Relaxed structures: amorphous SiO2/HfO2 with an oxide layer of 50% Ga and 50% P

Each slab has the added oxide between SiO2 below and HfO2 above. Learned potentials melted, quenched and relaxed it. DFT then relaxed only its middle, for up to 12 steps.

A slab (Ga4Hf24O112P4Si24), relaxed in r2SCAN:
168
Lattice="10.5 0 0 0 10.5 0 0 0 30" pbc="T T F"
O 3.696 0.195 5.5
O 1.957 2.213 5.537
O 0.95 10.071 5.587
O 6.264 9.827 5.7
O 7.103 7.134 5.873
O 8.821 9.131 5.883
Si 2.177 0.62 5.96
O 6.562 4.452 5.968
O 9.173 5.46 5.964
O 1.336 4.87 6.054
O 0.394 7.495 6.215
O 3.919 3.954 6.312
Si 7.304 8.705 6.328
Si 5.102 0.3 6.356
Si 2.313 3.588 6.404
Si 7.601 5.665 6.41
Si 10.387 9.056 6.371
O 5.554 1.892 6.476
Si 0.138 5.901 6.565
Si 5.445 3.518 6.77
O 2.238 0.575 7.568
O 4.855 10.169 7.841
O 6.982 8.707 7.941
O 10.259 9.547 7.913
O 2.057 3.175 7.951
O 7.612 5.646 8.033
O 0.058 5.784 8.179
O 5.776 3.847 8.36
Si 1.889 1.726 8.636
O 4.657 7.613 8.746
Si 5.565 8.991 8.706
O 0.335 1.472 9.032
Si 6.919 4.729 9.164
O 2.25 6.821 9.159
Si 10.296 10.442 9.242
Si 0.933 5.945 9.545
O 2.916 1.351 9.794
Si 3.74 6.779 9.793
O 8.862 0.175 10.003
O 7.654 3.568 9.997
O 3.961 5.188 10.213
O 5.798 9.452 10.223
O 1.453 4.584 10.321
O 6.774 5.929 10.334
O 0.813 9.731 10.266
O 0.084 6.737 10.651
Si 2.847 4.424 11.172
O 3.85 7.555 11.204
Si 3.195 1.345 11.369
Si 8.63 0.665 11.557
Si 7.503 3.418 11.621
O 4.683 0.837 11.685
O 3.098 2.918 11.701
Si 5.737 10.112 11.698
O 8.523 2.226 11.918
Si 7.379 6.21 11.854
Si 0.805 10.014 11.863
O 7.245 0.014 12.076
O 5.988 3.163 12.124
O 2.139 0.394 12.185
O 8.665 7.204 12.165
Si 10.323 7.181 12.19
O 9.985 0.298 12.35
O 8.009 4.793 12.316
O 0.62 8.569 12.523
O 2.839 5.157 12.598
Si 4.651 7.57 12.608
O 6.019 6.666 12.666
O 5.178 9.084 12.816
O 0.677 6.303 13.281
Si 2.259 6.123 13.738
O 3.513 7.261 13.744
Ga 5.55 2.841 13.833
O 5.885 1.197 14.549
O 8.581 8.579 14.532
O 6.891 3.807 14.68
O 3.985 3.406 14.768
O 2.227 5.621 15.267
P 7.779 8.588 15.736
O 6.272 8.999 15.67
O 2.556 1.61 15.818
O 9.11 4.315 15.811
P 7.64 3.865 15.977
P 3.514 2.785 16.077
O 2.636 8.406 16.149
Hf 6.14 0.692 16.333
Ga 4.517 8.379 16.378
O 0.204 0.076 16.598
O 8.178 10.111 16.588
O 7.543 2.464 16.734
Ga 1.99 6.693 16.669
O 4.811 2.188 16.781
O 7.935 7.532 16.795
O 4.38 10.181 16.775
O 7.097 4.954 16.923
Hf 2.326 10.359 16.921
O 0.182 6.941 17.044
O 3.081 3.621 17.292
Hf 8.989 5.819 17.282
P 9.491 10.368 17.445
O 4.701 7.129 17.609
O 9.158 1.012 18.437
O 9.624 9.2 18.425
O 9.196 4.034 18.525
O 6.14 1.014 18.601
O 2.686 1.094 18.561
O 2.122 6.389 18.578
O 1.917 9.245 18.593
Hf 4.252 2.424 18.838
O 5.99 3.538 18.887
Hf 7.757 2.673 18.971
Hf 0.555 7.71 19.09
O 9.322 6.524 19.199
Ga 4.951 7.525 19.348
O 6.512 6.587 19.734
O 4.554 9.202 19.959
O 3.913 3.97 20.11
Hf 2.22 0.011 20.238
O 0.885 3.994 20.314
Hf 9.664 4.91 20.332
Hf 2.383 5.263 20.253
Hf 6.037 10.452 20.32
Hf 5.86 4.921 20.373
O 7.682 9.364 20.43
Hf 9.395 10.377 20.362
O 7.75 4.127 20.627
O 0.513 9.16 20.612
O 0.671 1.179 20.723
O 4.226 1.285 20.682
O 7.807 1.454 20.703
O 4.116 6.494 20.743
O 0.751 6.55 20.803
O 2.433 0.199 22.401
O 5.937 0.199 22.401
O 9.436 0.198 22.402
O 2.44 5.45 22.401
O 5.942 5.449 22.398
O 9.438 5.448 22.4
O 2.441 2.726 22.601
O 5.943 2.728 22.598
O 9.441 2.727 22.599
O 2.44 7.978 22.596
O 5.939 7.977 22.593
O 9.44 7.976 22.596
Hf 0.689 1.615 22.887
Hf 4.193 1.617 22.886
Hf 7.69 1.614 22.887
Hf 0.69 6.866 22.883
Hf 4.189 6.865 22.881
Hf 7.69 6.865 22.88
Hf 2.441 4.201 23.988
Hf 5.943 4.204 23.986
Hf 9.44 4.201 23.987
Hf 5.938 9.449 23.985
Hf 2.439 9.452 23.986
Hf 9.438 9.451 23.986
O 0.687 0.246 24.36
O 4.187 0.247 24.358
O 7.688 0.247 24.362
O 0.69 3.054 24.415
O 4.194 3.057 24.412
O 7.691 3.058 24.412
O 0.691 5.496 24.356
O 4.193 5.497 24.355
O 7.69 5.5 24.358
O 0.689 8.306 24.408
O 4.19 8.305 24.409
O 7.687 8.306 24.405

A slab (Ga4Hf24O112P4Si24), relaxed in r2SCAN:
168
Lattice="10.5 0 0 0 10.5 0 0 0 29" pbc="T T F"
O 8.274 3.358 5.027
O 6.327 1.685 5.108
O 5.627 4.313 5.342
O 10.084 5.055 5.436
O 4.597 10.316 5.468
O 1.891 0.118 5.567
Si 6.782 3.162 5.599
O 0.167 2.249 5.741
Si 9.652 3.538 5.883
O 1.067 7.062 5.889
O 9.02 7.674 5.908
O 9.786 10.264 5.868
Si 5.993 0.391 6.036
O 7.184 9.766 5.97
O 3.271 8.268 6.108
O 3.303 5.57 6.183
Si 10.114 6.482 6.246
Si 3.222 9.884 6.188
Si 0.534 0.724 6.271
Si 8.67 9.215 6.399
Si 4.653 4.762 6.608
Si 2.508 6.942 6.6
O 6.888 3.154 7.227
O 4.352 3.371 7.444
O 9.363 3.619 7.466
O 5.704 0.952 7.56
O 5.41 5.811 7.574
O 3.261 10.345 7.74
O 9.987 6.098 7.838
O 0.81 0.624 7.9
Si 5.638 2.513 8.033
O 8.748 9.251 8.02
O 2.224 7.022 8.193
Si 9.175 4.836 8.505
O 6.569 7.898 8.518
Si 2.168 0.381 8.79
O 7.698 5.417 8.769
Si 6.348 6.304 8.774
O 2.675 1.892 9.035
Si 7.59 9.023 9.159
O 2.168 4.519 9.301
O 6.183 2.512 9.541
Si 1.944 6.134 9.53
O 6.868 10.424 9.54
O 9.678 4.459 9.99
Si 2.492 3.101 10.066
O 2.395 9.92 10.067
O 0.537 6.589 10.203
O 5.607 6.313 10.267
Si 6.854 1.29 10.377
O 8.154 8.628 10.627
O 3.006 6.486 10.655
O 8.382 1.648 10.865
O 3.907 3.057 10.906
O 1.339 2.675 11.065
Si 10.048 5.63 11.081
Si 4.419 6.76 11.309
Si 3.148 9.636 11.499
O 10.328 0.293 11.565
O 8.686 6.366 11.578
O 4.299 8.428 11.558
O 5.945 1.268 11.684
Si 4.518 1.971 11.977
Si 8.516 7.896 12.013
O 3.599 0.608 12.089
P 9.223 1.268 12.123
O 0.265 5.145 12.397
O 1.899 9.15 12.393
Ga 0.853 3.49 12.569
O 4.471 5.729 12.628
O 9.865 8.482 12.659
Si 0.428 9.695 12.693
O 9.789 2.512 12.772
O 8.393 0.521 13.155
O 4.813 2.987 13.223
O 7.303 8.016 13.171
O 2.453 3.898 13.494
Si 4.039 4.403 13.511
O 0.462 0.15 14.008
P 7.213 8.423 14.679
O 5.982 9.414 14.729
Ga 9.281 0.367 14.934
O 1.304 8.544 14.962
O 4.152 4.691 15.135
O 1.42 5.96 15.064
O 8.513 9.131 15.087
O 0.038 3.602 15.348
O 9.164 6.217 15.337
O 3.9 10.447 15.337
Hf 1.977 4.036 15.6
Ga 8.927 4.504 15.633
O 8.643 1.885 15.71
O 6.933 7.368 15.698
O 7.088 4.126 15.836
P 1.491 7.282 15.795
Hf 1.85 10.444 15.782
O 1.936 1.986 15.934
P 5.269 10.238 15.919
O 6.097 0.978 16.086
O 2.955 7.36 16.283
O 10.489 0.313 16.481
Ga 5.529 4.979 16.452
Hf 8.956 7.46 16.865
O 0.496 7.368 16.974
Hf 7.311 2.342 17.094
Hf 0.016 2.243 17.166
O 5.211 9.456 17.277
O 5.405 3.424 17.534
O 9.006 3.823 17.526
O 1.629 4.171 17.531
O 5.074 6.304 17.61
O 2.375 9.711 17.587
O 8.562 9.21 17.709
Hf 3.76 7.69 18.025
O 8.881 1.525 18.343
O 8.514 6.413 18.459
O 1.106 1.657 18.738
O 6.415 1.328 18.766
O 2.443 6.681 19.006
Hf 8.735 4.751 19.346
Hf 8.895 10.255 19.262
Hf 2.013 0.098 19.357
Hf 5.187 2.872 19.382
Hf 1.933 4.878 19.357
Hf 5.397 10.234 19.381
O 3.924 1.194 19.498
O 3.77 9.039 19.758
O 0.212 9.581 19.826
O 7.041 3.798 19.853
O 3.576 3.928 19.896
O 0.085 4.223 19.89
O 7.118 9.379 19.933
O 1.873 5.235 21.535
O 5.375 5.239 21.536
O 8.866 5.24 21.537
O 1.873 10.484 21.53
O 5.374 10.488 21.532
O 8.865 10.489 21.531
O 1.877 2.709 21.726
O 5.378 2.711 21.731
O 8.876 2.712 21.729
O 1.876 7.958 21.728
O 5.376 7.961 21.732
O 8.875 7.961 21.73
Hf 0.127 3.824 22.017
Hf 3.626 3.824 22.017
Hf 7.126 3.829 22.02
Hf 0.126 9.073 22.013
Hf 3.628 9.073 22.015
Hf 7.125 9.078 22.017
Hf 1.876 1.237 23.113
Hf 5.377 1.238 23.117
Hf 8.875 1.239 23.116
Hf 1.876 6.488 23.118
Hf 5.377 6.489 23.121
Hf 8.874 6.49 23.121
O 0.128 2.384 23.542
O 3.626 2.384 23.543
O 7.127 2.386 23.544
O 0.125 5.194 23.488
O 3.626 5.193 23.491
O 7.124 5.196 23.499
O 0.127 7.636 23.543
O 3.625 7.636 23.545
O 7.127 7.637 23.546
O 0.123 10.443 23.483
O 3.625 10.443 23.486
O 7.124 10.445 23.493

A slab (Ga4Hf24O112P4Si24), relaxed in r2SCAN:
168
Lattice="10.5 0 0 0 10.5 0 0 0 30" pbc="T T F"
O 10.432 10.447 5.274
O 2.629 0.649 5.375
O 0.204 5.222 5.372
O 7.85 9.579 5.397
O 2.8 4.302 5.492
O 0.784 2.546 5.553
O 5.471 4.987 5.604
O 8.093 5.905 5.563
O 9.876 7.841 5.726
O 6.049 7.687 5.756
O 5.212 10.276 5.771
Si 1.084 0.961 5.856
Si 1.238 4.073 5.953
Si 9.383 9.387 5.967
O 4.524 2.376 6.087
Si 6.55 6.152 6.07
Si 9.622 6.257 6.073
Si 4.026 0.804 6.244
Si 4.257 4.004 6.187
Si 6.425 9.243 6.155
O 1.032 0.646 7.443
O 1.184 4.244 7.565
O 9.28 9.691 7.572
O 4.113 4.438 7.744
O 6.723 6.075 7.665
O 9.85 6.064 7.691
O 3.598 0.367 7.777
O 6.734 9.429 7.757
Si 8.024 10.09 8.521
Si 2.177 0.593 8.566
O 7.815 1.216 8.611
Si 0.467 5.274 8.585
O 5.628 2.714 8.891
Si 4.772 4.065 9.172
Si 6.466 6.467 9.228
O 2.11 1.99 9.344
O 1.589 6.222 9.252
O 2.041 9.882 9.601
Si 6.783 1.892 9.726
O 10.27 4.424 9.777
O 5.78 5.144 9.815
O 5.484 7.694 9.783
O 7.913 6.793 9.872
O 8.287 9.42 9.958
O 10.361 7.806 10.215
O 3.601 3.91 10.267
Si 8.804 7.986 10.491
O 5.946 0.803 10.628
Si 2.644 2.689 10.69
Si 1.135 6.908 10.654
O 7.694 2.694 10.775
Si 2.391 9.453 11.103
O 2.305 7.859 11.164
Si 5.14 8.138 11.312
O 4.128 9.576 11.287
Si 0.191 4.294 11.353
O 3.546 1.607 11.472
O 1.393 3.217 11.55
O 0.771 5.771 11.74
Si 4.803 0.645 11.76
O 6.455 8.84 12.024
O 8.721 7.915 12.114
O 9.428 3.927 12.244
O 1.578 10.266 12.172
Si 8.052 3.053 12.336
O 4.543 7.061 12.274
O 6.817 3.972 12.849
P 7.493 8.164 13.027
O 5.119 0.646 13.291
O 8.296 1.818 13.338
O 6.914 6.872 13.524
O 0.788 7.974 13.621
Ga 1.318 9.982 13.945
Ga 4.97 6.787 14.05
O 7.907 9.106 14.112
Si 6.297 4.117 14.39
O 5.012 5.047 14.541
O 2.985 7.159 14.504
P 1.465 7.059 14.613
O 1.073 5.513 14.672
O 2.996 10.086 14.734
O 6.085 2.592 14.948
O 0.175 0.306 15.011
Ga 7.739 1.59 15.057
O 7.582 4.636 15.244
Hf 4.733 0.874 15.318
O 5.276 8.176 15.316
O 0.88 3.181 15.51
O 6.623 0.224 15.704
P 0.776 4.6 15.995
O 1.141 7.601 16.007
Hf 7.131 8.723 16.079
Hf 3.292 8.604 16.224
Ga 0.18 1.567 16.283
O 8.198 7.019 16.261
O 9.838 4.966 16.36
O 8.84 2.033 16.501
Si 8.249 5.448 16.456
O 4.09 2.424 16.598
O 8.975 9.449 16.966
O 4.199 10.247 16.956
O 3.721 6.93 17.128
O 1.71 4.92 17.151
Hf 10.484 8.279 17.722
O 1.856 9.142 17.704
O 1.099 1.375 17.897
O 6.242 2.15 17.861
O 7.607 4.917 17.857
P 4.772 2.576 17.972
O 6.674 8.822 18.051
Hf 8.098 2.962 18.425
Hf 3.334 5.666 18.436
O 4.737 4.075 18.461
O 10.092 6.558 18.542
Hf 2.884 0.067 18.716
Hf 8.288 10.035 18.837
O 4.004 1.772 19.004
O 9.96 3.632 18.952
O 9.005 1.328 19.313
O 4.867 6.498 19.441
O 9.845 9.125 19.395
O 4.016 9.272 19.557
Hf 0.451 1.895 19.759
Hf 0.348 5.243 19.781
O 2.039 6.301 19.785
Hf 5.691 8.393 19.809
Hf 6.33 5.18 19.965
O 7.254 3.463 20.089
O 1.67 0.305 20.296
O 1.607 3.518 20.286
O 6.951 10.048 20.32
O 7.277 6.853 20.426
O 0.3 5.428 21.803
O 5.626 8.55 21.835
O 0.317 1.744 21.929
O 5.651 5.297 21.87
O 2.915 8.711 22.048
O 5.727 1.746 22.105
O 2.993 5.249 22.107
O 0.477 8.608 22.074
O 2.933 1.593 22.193
Hf 2.092 3.457 22.335
Hf 6.919 10.406 22.341
O 8.188 4.95 22.397
Hf 1.886 6.912 22.354
Hf 1.804 10.408 22.418
Hf 7.129 6.776 22.524
O 8.164 8.802 22.568
O 8.238 1.318 22.993
Hf 7.04 3.255 23.483
Hf 4.403 8.684 23.462
Hf 9.767 5.136 23.581
Hf 4.522 5.385 23.616
Hf 9.825 8.477 23.619
Hf 4.455 1.498 23.715
Hf 9.999 1.798 23.714
O 3.679 3.462 23.785
O 0.763 3.461 23.861
O 0.572 6.888 23.923
O 5.751 7.214 23.898
O 5.698 10.221 23.911
O 8.632 6.828 24.042
O 3.259 7.002 23.952
O 3.148 10.345 24.024
O 0.171 10.373 24.067
O 8.85 3.408 24.423
O 6.211 4.741 24.403
O 5.98 2.188 24.723

A slab (Ga4Hf24O112P4Si24), relaxed in r2SCAN:
168
Lattice="10.5 0 0 0 10.5 0 0 0 30" pbc="T T F"
O 8.019 7.15 5.443
O 6.321 9.27 5.548
O 5.318 6.712 5.694
O 4.869 4.063 5.835
O 8.17 0.663 5.898
Si 6.573 7.713 6.021
O 5.598 1.404 6.07
O 0.346 6.641 6.09
O 3.066 2.214 6.248
Si 6.651 0.181 6.335
O 2.818 5.676 6.341
Si 4.449 5.534 6.435
O 0.367 1.914 6.486
Si 9.285 6.987 6.481
Si 4.62 2.615 6.568
O 8.524 3.012 6.667
Si 9.27 1.555 6.763
O 1.88 10.378 6.813
Si 1.857 1.486 7.045
Si 1.638 6.504 7.092
O 9.398 8.479 7.134
O 8.886 5.684 7.364
O 2.342 7.92 7.412
O 6.735 7.722 7.64
Si 8.494 4.187 7.78
O 6.513 10.289 7.933
O 4.791 5.529 8.03
Si 1.972 9.331 8.046
O 9.37 0.597 8.086
O 4.869 2.918 8.169
Si 9.541 9.507 8.39
O 7.057 4.287 8.48
O 2.27 1.735 8.633
O 1.124 5.967 8.558
O 9.59 3.572 8.808
Si 5.484 4.293 8.825
Si 6.81 8.898 8.75
O 0.569 9.319 8.883
O 3.149 9.835 9.039
O 8.328 9.011 9.363
Si 3.114 0.811 9.691
O 5.681 8.651 9.853
O 4.637 1.196 10.051
Si 1.261 6.003 10.188
Si 9.89 3.697 10.404
O 5.1 4.329 10.366
O 2.714 5.411 10.634
O 7.326 0.939 10.713
O 10.456 5.191 10.73
O 0.618 2.732 10.783
O 1.242 7.465 10.927
O 2.328 0.862 11.111
Si 5.741 0.946 11.186
O 8.597 3.263 11.291
Si 3.881 4.578 11.406
Si 5.21 8.561 11.396
O 3.677 8.089 11.599
Si 1.81 2.257 11.73
Si 7.684 2.063 11.897
O 3.084 3.242 11.869
O 6.134 7.415 12.039
O 5.381 10.072 11.991
O 6.022 2.271 12.145
Si 2.202 7.814 12.194
O 4.657 5.288 12.643
O 1.792 9.265 12.972
Si 5.947 6.193 13.088
O 1.13 2.024 13.202
O 8.183 1.45 13.289
O 7.404 5.513 13.362
O 2.062 6.727 13.367
O 8.443 8.267 14.324
P 2.246 9.448 14.446
O 5.709 6.84 14.554
O 3.685 9.015 14.635
Ga 6.987 1.322 14.657
P 1.587 1.963 14.686
O 2.915 2.774 14.703
O 2.131 0.44 14.825
O 5.185 1.379 14.922
Hf 8.227 6.347 14.979
Ga 1.37 6.683 15.083
O 10.155 6.136 15.259
O 1.308 8.664 15.373
O 7.478 2.962 15.492
Ga 4.37 7.501 15.526
O 7.198 10.168 15.507
P 8.26 9.089 15.628
O 0.57 2.268 15.676
Si 4.232 2.415 15.663
O 5.097 3.852 15.777
O 2.897 6.515 16.125
O 9.567 9.72 16.072
P 6.55 3.788 16.375
O 7.098 5.236 16.456
O 7.746 7.871 16.539
O 3.565 1.992 17.043
O 4.991 7.746 17.211
Ga 0.435 9.28 17.303
O 6.409 3.148 17.743
O 1.203 0.328 18
O 1.437 7.898 18.009
Hf 3.245 6.893 18.291
Hf 6.644 6.956 18.253
O 9.548 8.615 18.43
O 8.38 0.396 18.561
O 5.061 5.683 18.621
O 8.524 5.99 18.743
O 5.116 0.639 18.776
O 1.642 5.579 18.767
Hf 3.021 1.414 18.883
Hf 10.169 1.364 18.934
Hf 6.888 1.612 19.113
O 8.876 2.903 19.127
Hf 10.395 6.892 19.148
O 1.255 2.505 19.45
O 3.86 8.214 19.579
O 6.78 8.427 19.551
O 3.616 3.163 19.718
Hf 8.37 4.493 20.218
Hf 8.651 9.364 20.172
Hf 4.996 9.667 20.223
Hf 1.774 4.282 20.251
Hf 5.066 4.478 20.261
O 6.644 3.145 20.389
O 3.375 0.379 20.605
O 10.036 0.392 20.605
O 10.319 5.162 20.58
O 6.854 0.271 20.707
O 3.334 5.532 20.743
O 6.747 5.686 20.674
O 9.943 7.881 20.728
O 1.518 4.379 22.349
O 1.513 9.63 22.344
O 5.023 9.631 22.345
O 8.517 9.633 22.345
O 5.013 4.381 22.352
O 8.522 4.383 22.352
O 1.521 1.659 22.533
O 5.016 1.659 22.538
O 8.519 1.659 22.538
O 1.518 6.905 22.542
O 5.018 6.907 22.54
O 8.516 6.908 22.54
Hf 3.268 0.541 22.823
Hf 6.767 0.542 22.826
Hf 10.269 0.539 22.825
Hf 3.267 5.788 22.835
Hf 6.766 5.791 22.832
Hf 10.267 5.789 22.835
Hf 1.52 3.123 23.931
Hf 5.017 3.124 23.933
Hf 8.521 3.124 23.931
Hf 1.518 8.374 23.929
Hf 5.019 8.376 23.929
Hf 8.517 8.379 23.929
O 3.263 4.415 24.308
O 6.768 4.417 24.303
O 10.272 4.417 24.309
O 3.265 9.665 24.291
O 6.769 9.671 24.301
O 10.267 9.669 24.3
O 3.267 1.971 24.358
O 6.767 1.977 24.354
O 10.271 1.974 24.351
O 3.27 7.225 24.361
O 6.766 7.228 24.358
O 10.266 7.227 24.357

A slab (Ga4Hf24O112P4Si24), relaxed in r2SCAN:
168
Lattice="10.5 0 0 0 10.5 0 0 0 30" pbc="T T F"
O 5.676 0.878 5.435
O 5.989 3.707 5.567
O 4.788 8.552 5.651
O 7.83 5.786 5.843
O 5.156 6.067 6.197
Si 5.959 2.256 6.317
Si 6.423 5.077 6.343
O -0.001 6.681 6.29
O 2.629 6.923 6.329
Si 5.198 10.013 6.254
Si 4.192 7.309 6.557
O 2.158 2.069 6.711
O 1.403 4.589 6.706
Si 8.938 6.659 6.697
O 8.448 8.192 6.69
O 8.978 0.225 6.925
O 7.445 2.252 6.94
O 3.774 10.405 6.923
Si 1.363 6.176 7.03
O 10.113 2.678 7.233
O 6.44 9.789 7.275
O 4.737 2.256 7.417
Si 1.163 3.161 7.393
Si 3.377 1.341 7.507
Si 8.837 1.728 7.538
Si 8.029 9.513 7.483
O 6.666 4.734 7.937
O 8.926 6.031 8.208
O 4.245 7.67 8.154
O 1.363 6.406 8.658
O 6.693 7.176 8.778
O 1.645 3.34 8.949
Si 7.486 5.762 8.891
O 2.813 1.052 9.004
O 8.643 1.626 9.145
O 8.263 9.516 9.093
Si 5.213 7.354 9.395
O 5.446 0.307 9.651
Si 2.553 2.41 9.892
O 4.774 5.912 9.96
Si 8.698 0.266 10.073
O 3.74 3.45 10.259
Si 1.151 6.573 10.264
O 7.813 5.121 10.353
O 5.111 8.423 10.587
O 10.169 6.099 10.693
P 4.936 9.969 10.729
O 10.123 10.234 10.681
Si 3.81 4.969 10.843
O 1.165 8.105 10.851
O 2.346 5.687 10.955
O 3.421 10.094 11.063
O 1.948 1.829 11.278
O 7.909 0.672 11.435
Si 8.817 5.745 11.488
Si 0.344 9.22 11.721
Si 2.563 0.554 12.063
O 6.01 2.455 12.112
O 5.63 10.233 12.098
O 7.898 6.832 12.249
O 4.565 4.804 12.258
Si 6.648 0.995 12.368
O 1.402 10.101 12.618
O 9.487 4.795 12.74
O 9.928 8.655 12.945
Si 5.552 3.751 13.015
O 3.538 1.017 13.223
O 6.847 4.469 13.581
O 0.803 6.282 13.655
Ga 7.269 6.191 13.843
O 6.887 0.817 13.964
P 10.089 5.418 14.051
O 4.632 3.202 14.231
O 3.609 7.848 14.262
Si 3.777 1.889 14.55
O 8.963 6.246 14.733
Ga 10.376 8.934 14.659
O 5.867 6.786 14.908
Ga 2.085 6.899 14.921
O 0.044 4.313 15.018
O 5.714 9.198 15.035
O 2.37 2.276 15.159
P 4.852 7.906 15.2
Si 6.098 0.29 15.277
O 9.691 10.45 15.386
O 4.659 0.971 15.546
O 2.568 5.39 15.749
O 0.821 7.959 15.889
Hf 1.661 3.766 16.161
O 7.058 0.597 16.528
O 6.447 3.528 16.545
O 4.274 7.823 16.603
Si 10.11 0.56 16.805
O 0.253 2.065 16.809
O 3.913 3.452 17.118
P 5.298 4.098 17.327
O 0.388 9.989 17.709
O 5.216 5.542 17.801
Hf 7.166 1.887 18.013
O 9.033 0.925 18.067
O 1.542 3.95 18.288
O 2.037 6.62 18.326
O 5.269 0.988 18.425
Hf 0.541 8.056 18.351
O 8.927 8.521 18.519
O 2.394 9.045 18.537
O 8.841 3.451 18.61
Hf 3.835 7.68 18.613
O 2.039 1.427 18.728
O 5.714 8.602 18.68
O 5.687 3.408 18.768
Hf 0.152 2.443 18.871
Hf 3.793 2.249 19.001
Ga 7.33 7.855 19.061
O 7.266 6.14 19.611
O 10.43 6.218 19.556
O 7.34 0.877 19.839
Hf 1.837 5.252 19.811
Hf 9.052 10.187 19.904
Hf 8.906 4.879 20.031
O 3.86 6.215 20.041
Hf 5.524 10.218 20.029
Hf 2.03 10.349 20.044
Hf 5.524 5.005 20.08
O 0.106 0.968 20.261
O 0.382 8.911 20.314
O 3.703 3.733 20.399
O 3.816 0.907 20.476
O 0.26 3.806 20.488
O 3.849 8.918 20.482
O 7.211 3.868 20.639
O 7.345 8.977 20.576
O 2.02 4.901 22.144
O 5.517 4.904 22.143
O 9.011 4.905 22.144
O 2.019 10.151 22.145
O 5.519 10.155 22.145
O 9.011 10.156 22.146
O 2.023 2.375 22.336
O 5.524 2.377 22.341
O 9.023 2.379 22.342
O 2.024 7.625 22.337
O 5.524 7.628 22.342
O 9.022 7.63 22.342
Hf 0.273 3.491 22.628
Hf 3.773 3.492 22.628
Hf 7.272 3.495 22.631
Hf 0.274 8.742 22.629
Hf 3.774 8.742 22.63
Hf 7.272 8.745 22.633
Hf 2.023 0.906 23.728
Hf 5.523 0.907 23.731
Hf 9.022 0.909 23.731
Hf 2.024 6.155 23.727
Hf 5.524 6.155 23.73
Hf 9.022 6.158 23.73
O 0.27 4.862 24.096
O 3.773 4.861 24.1
O 7.268 4.865 24.103
O 0.27 10.113 24.098
O 3.774 10.112 24.101
O 7.268 10.116 24.105
O 0.276 2.054 24.155
O 3.771 2.054 24.155
O 7.274 2.057 24.157
O 0.276 7.303 24.154
O 3.773 7.303 24.155
O 7.274 7.306 24.157
